Relaxed surfaces of SCd21Se22 (P-1)

Miller indices refer to the conventional cell with roughly a = 11.4 Å, b = 10.8 Å, c = 10.7 Å, alpha = 86.4°, beta = 105.2°, gamma = 57.8°. A slab's termination, or an adsorbate's site, needn't be the most stable one. Unless it was free, the lattice is the bulk crystal's, which may come from another functional.

A (001) slab (42 Cd, 2 S and 44 Se atoms), relaxed in r2SCAN with the first 48 atoms held:
88
Lattice="10.6072 0 0 -4.6068 9.6291 0 0 0 33.5862" pbc="T T F"
Se 3.244 1.464 11.675
Cd 4.645 3.777 11.731
Cd -2.975 8.582 11.695
Se 6.22 5.964 11.835
Se 9.989 0.563 12.688
Cd 0.956 2.75 12.793
Se 2.357 5.062 12.849
Cd 3.97 7.574 12.829
Cd 7.732 1.827 13.585
Cd 0.104 6.653 13.646
Se 1.529 9.114 13.615
Se -1.325 4.203 13.697
Se -2.282 8.167 14.164
Cd 3.944 0.808 14.537
Cd 7.021 5.678 14.507
Se 5.586 3.175 14.701
Cd 3.241 4.652 15.432
Se 4.598 7.133 15.373
Cd -4.359 9.467 15.45
Se 1.779 2.227 15.547
Cd -0.578 3.718 16.317
Cd 2.383 8.56 16.262
Se 8.613 1.208 16.42
Se 0.734 6.274 16.395
Se 7.845 5.402 17.167
Se 4.695 0.091 17.334
Cd 6.27 2.746 17.25
S -1.337 7.561 17.25
Se 3.926 4.285 18.081
Se -3.409 8.847 18.105
Cd 2.51 1.775 18.184
Cd 5.55 6.562 18.238
Se 0.154 3.265 18.954
Cd 9.299 0.841 19.068
Cd 1.684 5.655 19.051
Se 3.335 7.989 19.127
Se 6.954 2.317 19.799
Cd -2.011 4.684 19.964
Cd 0.912 9.443 19.993
Se -0.392 6.955 20.336
Se 3.258 1.29 20.804
Cd 4.808 3.666 20.916
Se 6.404 6.008 20.885
Cd -2.778 8.469 20.854
Se 10.182 0.43 21.652
Cd 0.976 2.743 21.708
Cd 3.963 7.548 21.671
Se 2.551 4.93 21.812
Se 0.353 6.396 6.918
S 2.054 9.501 6.905
Se 8.235 1.36 7.361
Se 6.795 5.348 7.375
Cd -1.333 4.616 7.713
Se 4.971 0.531 8.225
Cd -1.268 7.884 8.282
Cd 6.112 3.056 8.392
Se 3.581 4.188 9.039
Se -3.445 9.092 9.081
Cd 1.635 6.008 9.234
Cd 5.513 6.671 9.235
Cd 2.129 2.018 9.289
Se -0.27 3.211 9.671
Cd 9.013 0.832 9.909
Se 3.375 7.966 10.214
Se -0.436 6.951 10.848
Cd 0.871 9.522 10.912
Se 6.905 2.397 10.953
Cd -2.058 4.694 11.133
Se 1.847 9.113 22.609
Cd 0.351 6.707 22.838
Cd 8.03 1.551 23.032
Se -1.587 4.046 23.006
Cd 7.167 5.874 23.48
Se -1.976 8.213 23.75
Se 5.207 2.998 24.083
Se 5 7.047 24.301
Cd 3.385 4.857 24.376
Cd -4.52 9.487 24.383
Se 1.364 2.185 24.555
Cd 3.682 0.978 24.955
Se 1.309 6.168 25.302
Cd -0.28 3.93 25.53
Cd 1.889 8.826 25.484
Se 8.45 0.9 25.745
Cd 7.148 3.254 25.769
Cd -1.35 7.211 26.232
Se -0.164 9.357 27.09
Se -2.059 4.88 27.196

A (110) slab (42 Cd, 2 S and 44 Se atoms), relaxed in r2SCAN with the first 48 atoms held:
88
Lattice="10.6072 0 0 3.6687 10.0301 0 0 0 33.2629" pbc="T T F"
Se 9.657 7.835 11.516
Cd 5.241 0.46 11.728
Se 4.51 3.13 11.906
Cd 3.687 5.923 12.142
Se 13.353 8.939 12.434
Cd 9 1.489 12.598
Se 8.317 4.069 12.762
Cd 7.376 7.085 13.054
Se 6.553 9.878 13.29
Cd 2.153 2.518 13.468
Se 12.013 5.174 13.68
Cd 11.207 7.968 13.89
Se 6.657 0.822 14.214
Cd 5.971 3.494 14.306
Se 5.088 6.106 14.448
Cd 4.388 9.02 14.806
Se 10.575 1.846 15.231
Cd 9.752 4.52 15.232
Se 8.95 7.207 15.24
Cd 8.084 10.028 15.677
Se 3.465 2.704 16.019
Cd 2.835 5.476 16.112
Se 12.803 8.24 16.217
Cd 8.281 0.9 16.495
Se 7.328 3.809 16.768
Cd 6.7 6.385 16.944
Se 6.007 8.883 17.102
S 1.393 1.986 17.387
Se 11.056 5.118 17.672
Cd 10.362 7.617 17.83
Se 6.066 0.162 18.006
Cd 5.114 3.072 18.279
Se 4.26 5.761 18.557
Cd 3.621 8.525 18.661
Se 9.929 1.268 18.755
Cd 8.979 3.973 19.097
Se 2.819 2.125 19.543
Se 8.112 6.794 19.534
Cd 7.311 9.482 19.542
Cd 2.067 4.981 19.968
Se 11.975 7.895 20.326
Cd 7.423 0.477 20.468
Se 6.737 3.15 20.56
Cd 5.856 6.033 20.883
Se 5.05 8.827 21.093
Cd 0.634 1.453 21.305
Se 10.51 4.123 21.484
Cd 9.687 6.916 21.72
Se 11.182 2.759 6.872
Se 9.957 7.627 7.071
Cd 10.3 5.119 7.162
Se 4.564 4.154 7.529
Se 3.783 9.001 7.909
Cd 4.349 6.551 8.272
S 6.15 1.251 8.503
Cd 12.008 8.095 8.637
Cd 2.381 3.303 8.773
Cd 9.622 2.156 8.881
Se 4.198 0.391 9.155
Se 8.43 4.596 9.166
Cd 8.304 7.602 9.155
Cd 5.965 3.823 9.738
Se 7.737 0.479 9.91
Se 12.555 5.775 10.023
Cd 4.627 9.426 10.441
Se 5.943 7.084 10.618
Se 0.872 2.035 10.904
Cd 10.241 5.119 11.201
Se 3.749 5.127 22.334
Se 8.695 9.95 22.281
Cd 2.916 7.721 22.423
Cd 4.915 2.646 22.476
Se 8.677 1.133 23.297
Cd 6.644 8.605 23.307
Se 7.598 6.058 23.419
Se 1.97 1.952 24.008
Cd 11.297 4.368 24.044
Se 11.479 7.132 23.997
Cd 10.496 9.609 24.328
Cd 0.086 0.162 24.539
Cd 5.044 5.727 24.586
Cd 8.065 3.384 24.664
Se 5.502 3.179 25.16
Cd 3.912 0.955 25.414
Se 5.102 8.228 25.457
Cd 9.06 6.797 25.624
Se 9.835 4.378 26.261
Se 9.121 9.272 26.539

A (010) slab (42 Cd, 2 S and 44 Se atoms), relaxed in r2SCAN with the first 44 atoms held:
88
Lattice="10.68 0 0 2.9936 10.9436 0 0 0 31.5243" pbc="T T F"
Se 10.745 5.932 11.553
Se 6.849 6.811 12.084
Se 5.541 1.578 12.266
Cd 6.194 4.203 12.284
Cd 7.719 9.651 12.3
Se 1.495 2.553 12.896
Cd 2.339 5.257 12.965
Cd 3.822 10.737 12.954
Se 3.101 7.976 13.135
Se 9.923 9.092 13.675
Cd 7.691 0.867 13.846
Se 8.535 3.571 13.914
Cd 9.201 6.331 13.856
Cd 3.836 1.922 14.526
Se 4.489 4.546 14.545
Cd 5.304 7.417 14.511
Se 6.174 10.257 14.726
Se 9.965 0.192 15.257
Cd 10.791 2.951 15.405
Cd 12.328 8.415 15.465
Se 11.416 5.749 15.616
Se 7.413 6.825 15.908
Cd 6.985 4.057 16.169
Cd 8.422 9.453 16.197
Se 6.345 1.248 16.347
Se 2.348 2.356 16.92
Cd 3.123 5.084 17.013
Cd 4.684 10.539 17.005
Se 3.881 7.823 17.109
Se 10.65 8.636 17.678
Cd 8.533 0.653 17.764
S 10.03 6.124 17.764
Se 9.409 3.613 17.851
Se 5.499 4.426 18.419
Cd 4.696 1.71 18.524
Cd 6.256 7.165 18.516
Se 7.031 9.893 18.609
Se 0.041 0.057 19.181
Cd 0.957 2.795 19.332
Cd 2.395 8.192 19.36
Se 1.967 5.424 19.62
Se 8.644 6.5 19.913
Cd 7.732 3.834 20.064
Cd 9.269 9.297 20.124
Se 8.33 1.061 6.51
Se 10.837 5.277 6.963
Se 6.433 7.471 7.353
Cd 9.617 3.059 7.49
Cd 8.939 6.803 7.812
Se 4.178 1.444 7.981
Cd 11.85 10.061 8.063
Cd 7.035 9.825 8.421
Cd 6.666 1.696 8.518
Cd 12.2 5.645 9.15
Se 9.543 9.022 9.125
Se 2.471 8.117 9.249
Cd 6.032 5.816 9.294
Se 11.288 2.231 9.455
Se 7.769 3.903 9.574
S 10.42 0.314 10.203
Cd 3.393 2.06 10.449
Se 3.755 4.8 10.412
Se 5.723 10.243 10.834
Cd 4.563 7.83 10.865
Se 8.351 0.709 11.035
Cd 11.215 8.623 11.22
Cd 9.811 3.408 11.475
Se 7.158 0.913 20.387
Se 3.2 1.798 21.037
Se 4.628 7.81 21.007
Cd 5.883 10.132 21.044
Cd 3.664 5.078 21.535
Cd 9.56 0.841 21.577
Se 10.05 3.468 21.742
Se 6.207 4.495 22.18
Se 11.516 8.215 22.269
Cd 5.473 1.864 22.428
Se 7.856 9.286 22.624
Cd 7.807 6.674 22.651
Cd 3.285 8.951 22.858
Cd 1.558 2.447 23.165
Cd 11.148 5.805 23.501
Cd 10.274 10.099 23.525
Se 0.117 0.329 23.876
Cd 8.273 3.384 23.901
Se 2.699 4.615 24.003
Se 6.748 1.378 24.658
Se 8.94 5.723 24.836
